Relaxed structures: R-3m GeSb2Te4(0001) on F-43m BN(110)

5 cells of GeSb2Te4(0001) on 8 of BN(110), with [10-10] along [001]; the film is strained by −2.1% and −4.1% in the plane and +3.3% along its normal. The learned potential PET-MAD placed the film on the substrate, for up to three pairs of terminations. DFT then relaxed up to 6 Å on each side of the interface, with the rest of the substrate held and the rest of the film rigid, and the same atoms of each slab alone.

The strained slab of R-3m GeSb2Te4(0001) alone (10 Ge, 20 Sb and 40 Te atoms), relaxed in r2SCAN+rVV10:
70
Lattice="0 7.2211 0 -10.2122 -3.6106 0 0 0 38.4" pbc="T T F"
Te -8.737 -2.572 6.569
Te -6.694 1.039 6.57
Te -2.61 1.039 6.569
Te -4.652 4.649 6.569
Te -0.568 4.649 6.569
Sb -8.737 -0.178 8.316
Sb -4.652 -0.179 8.317
Sb -0.568 -0.178 8.316
Sb -6.695 3.432 8.316
Sb -2.61 3.432 8.317
Te -6.694 -1.409 10.388
Te -8.736 2.201 10.388
Te -4.651 2.201 10.388
Te -0.567 2.201 10.388
Te -2.609 5.812 10.388
Ge -8.739 -2.632 12.102
Ge -6.696 0.979 12.102
Ge -2.611 0.979 12.102
Ge -4.654 4.589 12.102
Ge -0.569 4.589 12.102
Te -8.739 -0.232 13.842
Te -4.654 -0.232 13.842
Te -6.697 3.378 13.842
Te -2.612 3.378 13.842
Te -0.57 6.989 13.842
Sb -6.695 -1.438 15.913
Sb -8.737 2.172 15.913
Sb -4.652 2.172 15.913
Sb -0.567 2.172 15.913
Sb -2.61 5.783 15.913
Te -8.739 -2.656 17.671
Te -6.696 0.954 17.671
Te -2.611 0.954 17.671
Te -4.654 4.565 17.671
Te -0.569 4.565 17.671
Te -8.739 -0.205 20.738
Te -4.654 -0.205 20.738
Te -6.696 3.405 20.738
Te -2.611 3.405 20.738
Te -0.569 7.016 20.738
Sb -6.695 -1.42 22.495
Sb -8.738 2.191 22.495
Sb -4.653 2.191 22.495
Sb -0.568 2.191 22.495
Sb -2.61 5.802 22.495
Te -8.739 -2.629 24.566
Te -6.697 0.982 24.566
Te -2.612 0.982 24.566
Te -4.654 4.592 24.566
Te -0.57 4.592 24.566
Ge -8.739 -0.225 26.306
Ge -4.654 -0.225 26.306
Ge -6.696 3.386 26.306
Ge -2.611 3.386 26.306
Ge -0.569 6.996 26.306
Te -6.696 -1.455 28.01
Te -8.738 2.156 28.01
Te -4.653 2.156 28.01
Te -0.568 2.156 28.01
Te -2.611 5.766 28.01
Sb -8.732 -2.672 30.085
Sb -6.689 0.939 30.085
Sb -2.604 0.939 30.085
Sb -4.647 4.549 30.085
Sb -0.562 4.549 30.085
Te -8.736 -0.283 31.841
Te -4.652 -0.283 31.841
Te -6.694 3.327 31.841
Te -2.609 3.327 31.841
Te -0.567 6.938 31.841
